Relaxed structures from a DFT study of these cases:
- Pt in place of one Co atom 0.2 Å below the Al/Co-terminated CoAl(110) surface
- Pt in place of one Co atom 2.1 Å below the Al/Co-terminated CoAl(110) surface
- Pt in place of one Co atom 4.1 Å below the Al/Co-terminated CoAl(110) surface

They can include metastable forms, forms that only their symmetry keeps from distorting, and reference structures, such as a clean host or a free molecule. Many lattices were held, and may come from another functional. Learned potentials proposed many of the starting structures, and made any amorphous part.

A slab (36 Al, 35 Co and 1 Pt atoms), relaxed in rev-vdW-DF2 with the first 24 atoms held:
72
Lattice="8.509 0 0 -2.8363 8.0223 0 0 0 23.5" pbc="T T F"
Al 0 0 5.5
Co 6.145 0.669 5.5
Al 3.782 1.337 5.5
Co 1.418 2.006 5.5
Al -0.945 2.674 5.5
Co 5.2 3.343 5.5
Al 2.836 4.011 5.5
Co 0.473 4.68 5.5
Al -1.891 5.348 5.5
Co 4.255 6.017 5.5
Al 1.891 6.685 5.5
Co -0.473 7.354 5.5
Co 4.255 0 7.506
Al 1.891 0.669 7.506
Co -0.473 1.337 7.506
Al 5.673 2.006 7.506
Co 3.309 2.674 7.506
Al 0.945 3.343 7.506
Co -1.418 4.011 7.506
Al 4.727 4.68 7.506
Co 2.364 5.348 7.506
Al 0 6.017 7.506
Co -2.364 6.685 7.506
Al 3.782 7.354 7.506
Al 0 0 9.501
Co 6.145 0.669 9.512
Al 3.781 1.338 9.504
Co 1.417 2.006 9.511
Al -0.946 2.675 9.508
Co 5.201 3.343 9.514
Al 2.836 4.011 9.504
Co 0.472 4.679 9.514
Al -1.891 5.347 9.508
Co 4.256 6.016 9.511
Al 1.891 6.685 9.504
Co -0.473 7.353 9.512
Co 4.254 0 11.504
Al 1.891 0.669 11.524
Co -0.472 1.332 11.502
Al 5.671 2.006 11.527
Co 3.307 2.675 11.505
Al 0.945 3.343 11.528
Co -1.419 4.011 11.522
Al 4.727 4.679 11.528
Co 2.365 5.347 11.505
Al 0 6.016 11.527
Co -2.365 6.69 11.502
Al 3.781 7.353 11.524
Al 8.508 0 13.528
Co 6.144 0.669 13.509
Al 3.781 1.333 13.519
Co 1.419 2.006 13.508
Al -0.937 2.652 13.514
Co 5.191 3.338 13.515
Al 2.836 4.011 13.53
Co 0.48 4.684 13.515
Al 6.609 5.37 13.514
Co 4.252 6.016 13.508
Al 1.89 6.689 13.519
Co -0.473 7.353 13.509
Co 4.254 0 15.438
Co 3.322 2.658 15.438
Co 2.348 5.364 15.438
Co -0.465 1.323 15.453
Co 6.136 6.699 15.453
Pt 7.09 4.011 15.578
Al 1.896 0.668 15.657
Al 5.639 1.943 15.696
Al 1.021 3.323 15.691
Al 4.649 4.698 15.691
Al 0.031 6.079 15.696
Al 3.774 7.353 15.657

A slab (36 Al, 35 Co and 1 Pt atoms), relaxed in rev-vdW-DF2 with the first 24 atoms held:
72
Lattice="8.509 0 0 -2.8363 8.0223 0 0 0 23.5" pbc="T T F"
Al 0 0 5.5
Co 6.145 0.669 5.5
Al 3.782 1.337 5.5
Co 1.418 2.006 5.5
Al -0.945 2.674 5.5
Co 5.2 3.343 5.5
Al 2.836 4.011 5.5
Co 0.473 4.68 5.5
Al -1.891 5.348 5.5
Co 4.255 6.017 5.5
Al 1.891 6.685 5.5
Co -0.473 7.354 5.5
Co 4.255 0 7.506
Al 1.891 0.669 7.506
Co -0.473 1.337 7.506
Al 5.673 2.006 7.506
Co 3.309 2.674 7.506
Al 0.945 3.343 7.506
Co -1.418 4.011 7.506
Al 4.727 4.68 7.506
Co 2.364 5.348 7.506
Al 0 6.017 7.506
Co -2.364 6.685 7.506
Al 3.782 7.354 7.506
Al 0.002 0 9.508
Co 6.141 0.679 9.503
Al 3.778 1.336 9.507
Co 1.418 2.006 9.515
Al -0.942 2.676 9.507
Co 5.204 3.332 9.503
Al 2.835 4.011 9.508
Co 0.473 4.681 9.516
Al -1.889 5.349 9.509
Co 4.254 6.017 9.513
Al 1.889 6.685 9.509
Co -0.473 7.353 9.516
Co 4.248 0.003 11.517
Al 1.888 0.669 11.529
Co -0.473 1.342 11.516
Al 5.672 2.006 11.539
Co 3.309 2.669 11.516
Al 0.948 3.342 11.529
Co -1.412 4.008 11.517
Al 4.743 4.639 11.477
Co 2.365 5.349 11.522
Al 0 6.017 11.532
Co 6.144 6.685 11.522
Al 3.766 7.395 11.478
Co 6.144 0.667 13.526
Al 3.783 1.338 13.549
Co 1.418 2.006 13.52
Al 7.561 2.673 13.549
Co 5.201 3.344 13.526
Co 0.49 4.669 13.521
Pt 4.254 6.017 13.544
Co -0.49 7.364 13.521
Al 0.034 0.062 13.558
Al 2.802 3.95 13.558
Al -1.815 5.327 13.557
Al 1.814 6.707 13.558
Co 4.248 0.009 15.478
Co -0.476 1.351 15.479
Co 3.311 2.66 15.479
Co -1.413 4.002 15.478
Co 2.365 5.353 15.474
Co 6.142 6.68 15.474
Al 1.882 0.663 15.687
Al 5.672 2.006 15.679
Al 0.953 3.349 15.687
Al -0.001 6.017 15.689
Al 4.739 4.639 15.806
Al 3.769 7.394 15.807

A slab (36 Al, 35 Co and 1 Pt atoms), relaxed in rev-vdW-DF2 with the first 24 atoms held:
72
Lattice="8.509 0 0 -2.8363 8.0223 0 0 0 23.5" pbc="T T F"
Al 0 0 5.5
Co 6.145 0.669 5.5
Al 3.782 1.337 5.5
Co 1.418 2.006 5.5
Al -0.945 2.674 5.5
Co 5.2 3.343 5.5
Al 2.836 4.011 5.5
Co 0.473 4.68 5.5
Al -1.891 5.348 5.5
Co 4.255 6.017 5.5
Al 1.891 6.685 5.5
Co -0.473 7.354 5.5
Co 4.255 0 7.506
Al 1.891 0.669 7.506
Co -0.473 1.337 7.506
Al 5.673 2.006 7.506
Co 3.309 2.674 7.506
Al 0.945 3.343 7.506
Co -1.418 4.011 7.506
Al 4.727 4.68 7.506
Co 2.364 5.348 7.506
Al 0 6.017 7.506
Co -2.364 6.685 7.506
Al 3.782 7.354 7.506
Al 0 0 9.511
Co 6.144 0.668 9.527
Al 3.766 1.378 9.458
Co 1.411 2.009 9.522
Al 7.561 2.674 9.509
Co 5.201 3.349 9.521
Al 2.836 4.011 9.521
Co 0.472 4.673 9.521
Al -1.889 5.348 9.509
Co 4.261 6.013 9.522
Al 1.906 6.645 9.458
Co -0.471 7.354 9.527
Pt 4.255 0 11.54
Co 8.02 1.346 11.528
Co 3.307 2.673 11.536
Al 0.947 3.344 11.548
Co -1.418 4.011 11.528
Al 4.725 4.679 11.548
Co 2.366 5.349 11.536
Co -2.347 6.676 11.528
Al 1.815 0.693 11.55
Al 5.706 2.071 11.551
Al -0.033 5.952 11.55
Al 3.858 7.329 11.55
Co 6.141 0.666 13.536
Co 1.409 2.012 13.543
Co 5.2 3.354 13.544
Co 0.473 4.669 13.544
Co 4.264 6.01 13.543
Co -0.468 7.356 13.536
Al 0 0 13.563
Al 3.764 1.383 13.644
Al 7.558 2.672 13.565
Al 2.836 4.011 13.572
Al -1.885 5.35 13.564
Al 1.908 6.639 13.644
Co 4.254 0 15.508
Co 8.03 1.332 15.476
Co 3.298 2.705 15.521
Co -1.418 4.011 15.478
Co 2.374 5.317 15.521
Co -2.358 6.691 15.476
Al 1.888 0.675 15.695
Al 5.671 2.01 15.695
Al 0.929 3.334 15.705
Al 4.743 4.688 15.705
Al 0.002 6.013 15.694
Al 3.784 7.347 15.695
